Relaxed structures: Pm-3m ScF3(110) on F-43m AlP(110)

1 cell of ScF3(110) on 1 of AlP(110), with [001] along [1-10]; the film is strained by −4.2% and −4.2% in the plane and +3.8% along its normal. The learned potential PET-MAD placed the film on the substrate, for up to three pairs of terminations. DFT then relaxed up to 6 Å on each side of the interface, with the rest of the substrate held and the rest of the film rigid, and the same atoms of each slab alone.

The interface (10 Al, 21 F, 10 P and 7 Sc atoms), relaxed in r2SCAN+rVV10:
48
Lattice="3.8633 0 0 0 5.4636 0 0 0 53.76" pbc="T T F"
P 3.858 1.223 7.44
Al 1.927 2.326 8.048
Al 3.863 0.003 9.463
P 1.93 4.099 9.557
P 0 1.342 11.456
Al 1.933 2.717 11.495
Al 0 0 13.402
P 1.932 4.098 13.402
P 0 1.366 15.334
Al 1.932 2.732 15.334
Al 0 0 17.266
P 1.932 4.098 17.266
P 0 1.366 19.197
Al 1.932 2.732 19.197
P 1.93 4.088 21.144
Al 3.861 5.457 21.122
P 0.004 1.365 23.049
Al 1.932 2.743 23.107
Al 3.792 5.385 24.903
P 1.895 4.027 25.102
F 3.472 1.071 26.214
Sc 2.807 2.701 27.353
F 0.885 2.69 27.756
F 2.857 4.362 28.427
F 2.778 1.514 28.982
F 0.905 5.139 30.157
Sc 2.836 5.39 30.188
F 2.839 1.272 31.663
F 2.839 4.004 31.663
F 0.907 2.638 33.142
Sc 2.839 2.638 33.142
F 2.839 1.272 34.621
F 2.839 4.004 34.621
F 0.907 5.37 36.1
Sc 2.839 5.37 36.1
F 2.839 1.272 37.579
F 2.839 4.004 37.579
F 0.907 2.638 39.059
Sc 2.839 2.638 39.059
F 2.839 1.272 40.538
F 2.839 4.004 40.538
F 0.91 5.449 42.024
Sc 2.841 5.358 42.011
F 2.839 1.357 43.439
F 2.844 4.059 43.512
Sc 2.848 2.572 44.972
F 0.918 3.092 45.24
F 2.847 1.312 46.314

The strained slab of Pm-3m ScF3(110) alone (21 F and 7 Sc atoms), relaxed in r2SCAN+rVV10:
28
Lattice="3.8633 0 0 0 5.4636 0 0 0 33.6" pbc="T T F"
F 2.835 1.217 6.669
F 0.901 3.067 7.644
Sc 2.833 2.563 7.919
F 2.831 4.071 9.349
F 2.828 1.385 9.491
Sc 2.828 5.345 10.871
F 0.896 5.422 10.857
F 2.826 1.254 12.348
F 2.826 3.986 12.348
F 0.894 2.62 13.827
Sc 2.826 2.62 13.827
F 2.826 1.254 15.306
F 2.826 3.986 15.306
F 0.894 5.352 16.785
Sc 2.826 5.352 16.785
F 2.826 1.254 18.264
F 2.826 3.986 18.264
F 0.894 2.62 19.743
Sc 2.826 2.62 19.743
F 2.826 1.254 21.222
F 2.826 3.986 21.222
Sc 2.829 5.339 22.696
F 0.897 5.431 22.709
F 2.826 1.339 24.124
F 2.831 4.041 24.196
Sc 2.836 2.554 25.657
F 0.905 3.074 25.924
F 2.834 1.294 26.998
